Relaxed structures: Au3TaSe4

The Ta and Au atoms of Au3TaSe4 were arranged in different patterns on the sites that they share. All patterns used one cell of 16 atoms with 8 of these sites, and the atoms and the lattice relaxed.

Au3TaSe4 (P-43m), relaxed in r2SCAN (VASP):
{"group": "P-43m", "cell": {"a": 6.079}, "sites": [["Au", "3c", 0, 0.5, 0.5], ["Se", "4e", 0.2626, 0.2626, 0.2626], ["Ta", "1b", 0.5, 0.5, 0.5]]}

Au3TaSe4 (Imm2), unstable to distortion according to a learned potential, relaxed in PBEsol (VASP):
{"group": "Imm2", "cell": {"a": 7.874, "b": 8.23, "c": 12.55}, "sites": [["Au", "2b", 0, 0.5, 0.2276], ["Au", "2b", 0, 0.5, 0.4409], ["Au", "8e", 0.1869, 0.1891, 0.2664], ["Se", "4c", 0.2394, 0.5, 0.6142], ["Se", "4c", 0.2444, 0, 0.6014], ["Se", "4d", 0, 0.209, 0.4269], ["Se", "4d", 0, 0.2664, 0.8704], ["Ta", "2b", 0, 0.5, 0.7416], ["Ta", "2b", 0, 0.5, 0.9987]]}

Au3TaSe4 (P-42m), relaxed in r2SCAN (VASP):
{"group": "P-42m", "cell": {"a": 5.754, "c": 5.976}, "sites": [["Au", "1b", 0.5, 0.5, 0.5], ["Au", "2f", 0, 0.5, 0.5], ["Se", "4n", 0.239, 0.239, 0.203], ["Ta", "1d", 0.5, 0.5, 0]]}

Au3TaSe4 (P-42m), relaxed in PBEsol (VASP):
{"group": "P-42m", "cell": {"a": 5.655, "c": 5.859}, "sites": [["Au", "1b", 0.5, 0.5, 0.5], ["Au", "2f", 0, 0.5, 0.5], ["Se", "4n", 0.2317, 0.2317, 0.2013], ["Ta", "1d", 0.5, 0.5, 0]]}

Au3TaSe4 (Ima2), unstable to distortion according to a learned potential, relaxed in PBEsol (VASP):
{"group": "Ima2", "cell": {"a": 7.773, "b": 7.882, "c": 11.915}, "sites": [["Au", "4a", 0, 0, 0.5004], ["Au", "4b", 0.25, 0.6446, 0.6862], ["Au", "4b", 0.25, 0.7458, 0.954], ["Se", "4b", 0.25, 0.044, 0.358], ["Se", "4b", 0.25, 0.0548, 0.909], ["Se", "8c", 0.0605, 0.2318, 0.6486], ["Ta", "4a", 0, 0, 0.0451]]}
